Relaxed structures: Fm-3m PbSe(100) on I-42d AgGaSe2(101)

4 cells of PbSe(100) on 2 of AgGaSe2(101), with [001] along [010]; the film is strained by +1.6% and −2.7% in the plane and +0.4% along its normal. The learned potential PET-MAD placed the film on the substrate, for up to three pairs of terminations. DFT then relaxed up to 6 Å on each side of the interface, with the rest of the substrate held and the rest of the film rigid, and the same atoms of each slab alone.

The interface (20 Ag, 20 Ga, 32 Pb and 72 Se atoms), relaxed in r2SCAN+rVV10:
144
Lattice="5.9815 0 0 0 12.4817 0 0 0 64" pbc="T T F"
Se 4.583 3.966 7.491
Se 1.592 10.207 7.491
Se 1.618 1.597 8.311
Se 4.609 7.838 8.311
Ga 5.629 5.726 8.581
Ga 2.638 11.967 8.581
Ga 2.992 3.384 9.166
Ga 0.001 9.625 9.166
Se 1.634 5.357 9.795
Se 4.625 11.598 9.795
Ag 0.161 1.218 10.467
Ag 3.152 7.459 10.467
Se 4.273 2.935 11.186
Se 1.282 9.176 11.186
Ag 0 4.845 11.806
Ag 2.991 11.086 11.806
Se 1.495 0.619 12.661
Se 4.486 6.859 12.661
Ga 2.991 2.449 13.156
Ga 0 8.69 13.156
Se 1.679 4.367 13.812
Se 4.67 10.608 13.812
Ga 0 0.045 14.468
Ga 2.991 6.286 14.468
Se 4.486 1.875 14.963
Se 1.495 8.116 14.963
Ag 0 3.882 15.781
Ag 2.991 10.123 15.781
Se 4.302 5.801 16.437
Se 1.311 12.041 16.437
Ag 2.991 1.478 17.093
Ag 0 7.719 17.093
Se 1.495 3.485 17.911
Se 4.486 9.726 17.911
Ga 2.991 5.315 18.406
Ga 0 11.556 18.406
Se 4.67 0.993 19.062
Se 1.679 7.234 19.062
Ga 0 2.912 19.718
Ga 2.991 9.152 19.718
Se 4.486 4.742 20.213
Se 1.495 10.983 20.213
Ag 2.991 0.508 21.031
Ag 0 6.749 21.031
Se 1.311 2.426 21.687
Se 4.302 8.667 21.687
Ag 2.991 4.345 22.343
Ag 0 10.586 22.343
Se 4.486 0.111 23.161
Se 1.495 6.352 23.161
Ga 0 1.941 23.656
Ga 2.991 8.182 23.656
Se 4.67 3.86 24.312
Se 1.679 10.1 24.312
Ga 0 5.778 24.968
Ga 2.991 12.019 24.968
Se 1.495 1.368 25.463
Se 4.486 7.609 25.463
Ag 2.991 3.374 26.281
Ag 0 9.615 26.281
Se 1.311 5.293 26.937
Se 4.302 11.534 26.937
Ag 5.914 1.008 27.552
Ag 3.063 7.137 27.64
Se 4.485 3.036 28.412
Se 1.565 9.202 28.352
Ga 0.025 4.828 28.938
Ga 3.013 11.027 28.913
Se 1.675 0.497 29.451
Se 4.766 6.787 29.603
Ga 3.004 2.383 30.193
Ga 0.145 8.745 30.226
Se 4.598 10.581 30.679
Se 1.54 4.272 30.756
Ag 5.777 0.532 31.182
Ag 2.804 6.612 31.223
Se 3.823 1.736 32.293
Se 1.08 8.141 32.313
Ag 5.867 3.303 32.441
Ag 3.436 9.213 32.565
Se 4.753 9.688 34.908
Se 1.865 0.164 35.032
Pb 4.898 0.238 35.017
Pb 2.213 3.429 34.996
Pb 5.158 6.525 34.976
Se 5.229 3.509 35.086
Se 2.183 6.373 35.076
Pb 1.795 9.711 35.138
Pb 1.958 0.249 37.966
Se 4.946 0.268 37.987
Se 2.13 3.349 37.987
Pb 5.105 3.396 38.048
Pb 2.098 6.458 37.97
Se 5.092 6.534 37.959
Pb 4.92 9.618 38.041
Se 1.952 9.601 38.11
Se 2.026 0.255 41.136
Pb 5.017 0.255 41.136
Pb 2.026 3.376 41.136
Se 5.017 3.376 41.136
Se 2.026 6.496 41.136
Pb 5.017 6.496 41.136
Pb 2.026 9.616 41.136
Se 5.017 9.616 41.136
Pb 2.026 0.255 44.221
Se 5.017 0.255 44.221
Se 2.026 3.376 44.221
Pb 5.017 3.376 44.221
Pb 2.026 6.496 44.221
Se 5.017 6.496 44.221
Se 2.026 9.616 44.221
Pb 5.017 9.616 44.221
Se 2.026 0.255 47.307
Pb 5.017 0.255 47.307
Pb 2.026 3.376 47.307
Se 5.017 3.376 47.307
Se 2.026 6.496 47.307
Pb 5.017 6.496 47.307
Pb 2.026 9.616 47.307
Se 5.017 9.616 47.307
Pb 2.026 0.255 50.392
Se 5.017 0.255 50.392
Se 2.026 3.376 50.392
Pb 5.017 3.376 50.392
Pb 2.026 6.496 50.392
Se 5.017 6.496 50.392
Se 2.026 9.616 50.392
Pb 5.017 9.616 50.392
Se 2.032 0.242 53.585
Pb 5.021 0.251 53.602
Pb 2.03 3.371 53.602
Se 5.023 3.362 53.585
Se 2.032 6.483 53.585
Pb 5.021 6.492 53.602
Pb 2.03 9.612 53.602
Se 5.023 9.603 53.585
Se 5.023 0.236 56.507
Pb 2.027 0.256 56.468
Se 2.032 3.357 56.507
Pb 5.018 3.376 56.468
Pb 2.027 6.496 56.468
Se 5.023 6.477 56.507
Se 2.032 9.598 56.507
Pb 5.018 9.617 56.468

The strained slab of Fm-3m PbSe(100) alone (32 Pb and 32 Se atoms), relaxed in r2SCAN+rVV10:
64
Lattice="5.9815 0 0 0 12.4817 0 0 0 34.56" pbc="T T F"
Se 2.033 0.211 6.539
Se 5.013 3.331 6.54
Se 2.026 6.451 6.54
Se 5.02 9.571 6.54
Pb 5.019 0.36 6.591
Pb 2.027 3.484 6.591
Pb 5.014 6.601 6.59
Pb 2.032 9.724 6.592
Se 5.02 0.245 9.5
Pb 2.03 0.278 9.477
Se 2.026 3.367 9.501
Pb 5.016 3.399 9.476
Pb 2.025 6.518 9.477
Se 5.015 6.486 9.5
Se 2.028 9.609 9.5
Pb 5.018 9.64 9.477
Se 2.023 0.278 12.655
Pb 5.014 0.278 12.655
Pb 2.023 3.398 12.655
Se 5.014 3.398 12.655
Se 2.023 6.519 12.655
Pb 5.014 6.519 12.655
Pb 2.023 9.639 12.655
Se 5.014 9.639 12.655
Pb 2.023 0.278 15.74
Se 5.014 0.278 15.74
Se 2.023 3.398 15.74
Pb 5.014 3.398 15.74
Pb 2.023 6.519 15.74
Se 5.014 6.519 15.74
Se 2.023 9.639 15.74
Pb 5.014 9.639 15.74
Se 2.023 0.278 18.825
Pb 5.014 0.278 18.825
Pb 2.023 3.398 18.825
Se 5.014 3.398 18.825
Se 2.023 6.519 18.825
Pb 5.014 6.519 18.825
Pb 2.023 9.639 18.825
Se 5.014 9.639 18.825
Pb 2.023 0.278 21.91
Se 5.014 0.278 21.91
Se 2.023 3.398 21.91
Pb 5.014 3.398 21.91
Pb 2.023 6.519 21.91
Se 5.014 6.519 21.91
Se 2.023 9.639 21.91
Pb 5.014 9.639 21.91
Se 2.029 0.265 25.104
Pb 5.018 0.274 25.12
Pb 2.027 3.394 25.12
Se 5.02 3.385 25.104
Se 2.029 6.505 25.104
Pb 5.018 6.514 25.12
Pb 2.027 9.635 25.12
Se 5.02 9.626 25.104
Pb 2.024 0.278 27.986
Se 5.02 0.259 28.025
Se 2.029 3.38 28.025
Pb 5.014 3.399 27.986
Pb 2.024 6.519 27.986
Se 5.02 6.5 28.025
Se 2.029 9.62 28.025
Pb 5.014 9.639 27.986

The interface (20 Ag, 20 Ga, 32 Pb and 72 Se atoms), relaxed in r2SCAN+rVV10:
144
Lattice="5.9815 0 0 0 12.4817 0 0 0 64" pbc="T T F"
Se 3.884 0.16 7.442
Se 0.893 6.401 7.442
Ag 2.8 4.954 7.988
Ag 5.791 11.195 7.988
Ag 5.674 1.465 8.776
Ag 2.684 7.706 8.776
Se 4.622 3.883 9.268
Se 1.631 10.124 9.268
Ga 0.081 5.856 9.604
Ga 3.072 12.097 9.604
Se 1.711 1.488 10.377
Se 4.702 7.729 10.377
Ga 2.996 3.444 11.018
Ga 0.005 9.684 11.018
Se 1.492 5.259 11.502
Se 4.483 11.5 11.502
Ag 0 1.016 12.324
Ag 2.991 7.256 12.324
Se 4.302 2.934 12.98
Se 1.311 9.175 12.98
Ag 0 4.853 13.636
Ag 2.991 11.094 13.636
Se 1.495 0.619 14.454
Se 4.486 6.859 14.454
Ga 2.991 2.449 14.948
Ga 0 8.69 14.948
Se 1.679 4.367 15.605
Se 4.67 10.608 15.605
Ga 0 0.045 16.261
Ga 2.991 6.286 16.261
Se 4.486 1.875 16.756
Se 1.495 8.116 16.756
Ag 0 3.882 17.573
Ag 2.991 10.123 17.573
Se 4.302 5.801 18.23
Se 1.311 12.041 18.23
Ag 2.991 1.478 18.886
Ag 0 7.719 18.886
Se 1.495 3.485 19.704
Se 4.486 9.726 19.704
Ga 2.991 5.315 20.198
Ga 0 11.556 20.198
Se 4.67 0.993 20.855
Se 1.679 7.234 20.855
Ga 0 2.912 21.511
Ga 2.991 9.152 21.511
Se 4.486 4.742 22.006
Se 1.495 10.983 22.006
Ag 2.991 0.508 22.823
Ag 0 6.749 22.823
Se 1.311 2.426 23.48
Se 4.302 8.667 23.48
Ag 2.991 4.345 24.136
Ag 0 10.586 24.136
Se 4.486 0.111 24.954
Se 1.495 6.352 24.954
Ga 0 1.941 25.448
Ga 2.991 8.182 25.448
Se 4.67 3.86 26.105
Se 1.679 10.1 26.105
Ga 0 5.778 26.761
Ga 2.991 12.019 26.761
Se 1.495 1.368 27.256
Se 4.486 7.609 27.256
Ag 3.026 3.358 28.139
Ag 0.026 9.616 28.164
Se 1.27 5.259 28.724
Se 4.327 11.594 28.697
Ag 3.187 6.896 29.427
Ag 0.239 0.874 29.528
Se 1.742 9.075 30.099
Se 4.556 2.843 30.214
Ga 5.95 4.751 30.694
Ga 3.002 11.127 30.668
Ga 5.691 8.714 31.207
Se 1.697 0.384 31.64
Se 4.65 6.631 31.575
Ga 3.022 2.385 32.024
Se 4.786 10.62 32.183
Se 1.591 4.281 32.357
Se 3.669 2.387 34.397
Pb 0.535 2.874 34.898
Pb 3.291 5.892 35.024
Pb 3.397 11.89 34.968
Se 3.256 8.751 35.105
Pb 0.293 9.012 35.102
Se 0.384 11.935 35.15
Se 0.268 5.762 35.194
Se 0.331 2.636 38.031
Se 3.281 5.697 38.016
Se 0.285 8.87 38.017
Pb 3.284 8.869 38.039
Pb 0.343 12.035 38.005
Se 3.337 12 37.965
Pb 0.291 5.762 38.05
Pb 3.32 2.627 38.201
Pb 0.316 2.624 41.167
Se 3.307 2.624 41.167
Se 0.316 5.744 41.167
Pb 3.307 5.744 41.167
Pb 0.316 8.864 41.167
Se 3.307 8.864 41.167
Se 0.316 11.985 41.167
Pb 3.307 11.985 41.167
Se 0.316 2.624 44.252
Pb 3.307 2.624 44.252
Pb 0.316 5.744 44.252
Se 3.307 5.744 44.252
Se 0.316 8.864 44.252
Pb 3.307 8.864 44.252
Pb 0.316 11.985 44.252
Se 3.307 11.985 44.252
Pb 0.316 2.624 47.338
Se 3.307 2.624 47.338
Se 0.316 5.744 47.338
Pb 3.307 5.744 47.338
Pb 0.316 8.864 47.338
Se 3.307 8.864 47.338
Se 0.316 11.985 47.338
Pb 3.307 11.985 47.338
Se 0.316 2.624 50.423
Pb 3.307 2.624 50.423
Pb 0.316 5.744 50.423
Se 3.307 5.744 50.423
Se 0.316 8.864 50.423
Pb 3.307 8.864 50.423
Pb 0.316 11.985 50.423
Se 3.307 11.985 50.423
Pb 0.32 2.619 53.633
Se 3.312 2.61 53.616
Se 0.321 5.731 53.616
Pb 3.311 5.74 53.633
Pb 0.32 8.86 53.633
Se 3.312 8.851 53.616
Se 0.321 11.972 53.616
Pb 3.311 11.981 53.633
Se 0.322 2.605 56.538
Pb 3.307 2.624 56.499
Pb 0.316 5.745 56.499
Se 3.312 5.725 56.538
Se 0.322 8.846 56.538
Pb 3.307 8.865 56.499
Pb 0.316 11.985 56.499
Se 3.312 11.966 56.538
